Relaxed crystal structures

GeTe2 (Ibam), relaxed in rev-vdW-DF2:
{"group": "Ibam", "cell": {"a": 6.392, "b": 9.468, "c": 6.52}, "sites": [["Ge", "4a", 0, 0, 0.25], ["Te", "8j", 0.2477, 0.1459, 0]]}

GeSe2 (Ibam), relaxed in rev-vdW-DF2:
{"group": "Ibam", "cell": {"a": 6.152, "b": 9.138, "c": 6.179}, "sites": [["Ge", "4a", 0, 0, 0.25], ["Se", "8j", 0.2241, 0.1333, 0]]}

SiS2 (Ibam), relaxed in rev-vdW-DF2:
{"group": "Ibam", "cell": {"a": 5.494, "b": 9.507, "c": 5.57}, "sites": [["Si", "4a", 0, 0, 0.25], ["S", "8j", 0.2145, 0.1195, 0]]}

GeS2 (Ibam), relaxed in rev-vdW-DF2:
{"group": "Ibam", "cell": {"a": 5.855, "b": 8.976, "c": 5.906}, "sites": [["Ge", "4a", 0, 0, 0.25], ["S", "8j", 0.2146, 0.1274, 0]]}
